Relaxed structures: Fm-3m CaF2(111) on R-3m NiCl2(0001)

3 cells of CaF2(111) on 4 of NiCl2(0001), with [11-2] along [2-1-10]; the film is strained by +3.7% and +3.7% in the plane and −3.4% along its normal. The learned potential PET-MAD placed the film on the substrate, for up to three pairs of terminations. DFT then relaxed up to 6 Å on each side of the interface, with the rest of the substrate held and the rest of the film rigid, and the same atoms of each slab alone.

The interface (18 Ca, 32 Cl, 36 F and 16 Ni atoms), relaxed in r2SCAN+rVV10:
102
Lattice="6.8919 0 0 -3.4459 5.9685 0 0 0 53.76" pbc="T T F"
Cl 0 1.99 7.272
Cl 3.446 1.99 7.272
Cl -1.723 4.974 7.272
Cl 1.723 4.974 7.272
Ni 0 0 8.591
Ni 3.446 0 8.591
Ni -1.723 2.984 8.591
Ni 1.723 2.984 8.591
Cl 1.723 0.995 9.91
Cl 5.169 0.995 9.91
Cl 0 3.979 9.91
Cl 3.446 3.979 9.91
Cl 0 0 12.97
Cl 3.446 0 12.97
Cl -1.723 2.984 12.97
Cl 1.723 2.984 12.97
Ni 1.723 0.995 14.289
Ni 5.169 0.995 14.289
Ni 0 3.979 14.289
Ni 3.446 3.979 14.289
Cl 0 1.99 15.608
Cl 3.446 1.99 15.608
Cl -1.723 4.974 15.608
Cl 1.723 4.974 15.608
Cl 1.723 0.995 18.669
Cl 5.169 0.995 18.669
Cl 0 3.979 18.669
Cl 3.446 3.979 18.669
Ni 0 1.99 19.988
Ni 3.446 1.99 19.988
Ni -1.723 4.974 19.988
Ni 1.723 4.974 19.988
Cl 0 0 21.306
Cl 3.446 0 21.306
Cl -1.723 2.984 21.306
Cl 1.723 2.984 21.306
Cl -0.001 1.994 24.372
Cl 3.448 1.991 24.372
Cl -1.72 4.97 24.373
Cl 1.72 4.973 24.372
Ni 0 0 25.684
Ni 3.449 0 25.693
Ni -1.724 2.986 25.697
Ni 1.723 2.983 25.692
Cl 1.73 0.986 27.006
Cl 5.172 1.004 27.015
Cl 0.001 3.977 27.027
Cl 3.436 3.982 27.012
F 1.173 1.796 29.926
F 4.653 3.762 29.91
F 1.179 5.74 29.898
Ca 3.487 1.778 30.63
Ca 0.038 3.77 30.609
Ca 3.482 5.757 30.631
F 5.77 1.759 31.355
F 2.352 3.771 31.353
F -1.115 5.766 31.352
F 3.483 1.776 32.913
F 0.038 3.763 32.896
F 3.487 5.755 32.914
Ca 5.783 1.777 33.637
Ca 2.335 3.764 33.637
Ca -1.109 5.753 33.636
F 1.187 1.776 34.359
F 4.636 3.764 34.358
F 1.186 5.75 34.357
F 5.782 1.774 35.94
F 2.336 3.763 35.94
F -1.11 5.753 35.94
Ca 1.187 1.774 36.661
Ca 4.633 3.763 36.661
Ca 1.187 5.753 36.661
F 3.484 1.772 37.382
F 0.038 3.762 37.382
F 3.484 5.751 37.382
F 1.187 1.774 38.967
F 4.633 3.763 38.967
F 1.187 5.753 38.967
Ca 3.484 1.774 39.687
Ca 0.038 3.763 39.687
Ca 3.484 5.753 39.687
F 5.781 1.772 40.408
F 2.335 3.762 40.408
F -1.111 5.751 40.408
F 3.486 1.771 41.995
F 0.039 3.761 41.995
F 3.485 5.75 41.995
Ca 5.778 1.772 42.718
Ca 2.332 3.762 42.718
Ca -1.114 5.751 42.718
F 1.188 1.77 43.447
F 4.634 3.759 43.447
F 1.188 5.749 43.447
F 5.787 1.77 45.001
F 2.341 3.759 45.001
F -1.105 5.749 45.001
Ca 1.189 1.767 45.737
Ca 4.635 3.757 45.737
Ca 1.189 5.746 45.737
F 3.489 1.769 46.479
F 0.043 3.759 46.479
F 3.489 5.748 46.479

The strained slab of Fm-3m CaF2(111) alone (18 Ca and 36 F atoms), relaxed in r2SCAN+rVV10:
54
Lattice="6.8919 0 0 -3.4459 5.9685 0 0 0 30.24" pbc="T T F"
F 1.19 1.775 6.815
F 4.639 3.762 6.816
F 1.197 5.757 6.819
Ca 3.49 1.775 7.56
Ca 0.041 3.762 7.559
Ca 3.488 5.755 7.557
F 5.786 1.776 8.298
F 2.34 3.76 8.294
F -1.109 5.751 8.293
F 3.488 1.77 9.849
F 3.486 5.751 9.848
F 0.043 3.765 9.851
Ca 5.78 1.771 10.578
Ca 2.335 3.761 10.576
Ca -1.111 5.75 10.576
F 1.186 1.772 11.298
F 4.633 3.762 11.299
F 1.187 5.75 11.299
F 5.782 1.772 12.886
F 2.336 3.761 12.886
F -1.11 5.751 12.886
Ca 1.187 1.772 13.606
Ca 4.633 3.761 13.606
Ca 1.187 5.751 13.606
F 3.483 1.77 14.327
F 0.038 3.76 14.327
F 3.483 5.749 14.327
F 1.187 1.772 15.912
F 4.633 3.761 15.912
F 1.187 5.751 15.912
Ca 3.484 1.772 16.633
Ca 0.038 3.761 16.633
Ca 3.484 5.751 16.633
F 5.781 1.77 17.353
F 2.335 3.76 17.353
F -1.111 5.749 17.353
F 3.485 1.769 18.94
F 0.039 3.759 18.94
F 3.485 5.748 18.94
Ca 5.778 1.77 19.664
Ca 2.332 3.76 19.664
Ca -1.114 5.749 19.664
F 1.188 1.768 20.392
F 4.634 3.757 20.392
F 1.188 5.747 20.392
F 5.787 1.768 21.947
F 2.341 3.757 21.947
F -1.105 5.747 21.947
Ca 1.188 1.765 22.682
Ca 4.634 3.755 22.682
Ca 1.188 5.744 22.682
F 3.489 1.767 23.425
F 0.043 3.757 23.425
F 3.489 5.746 23.425
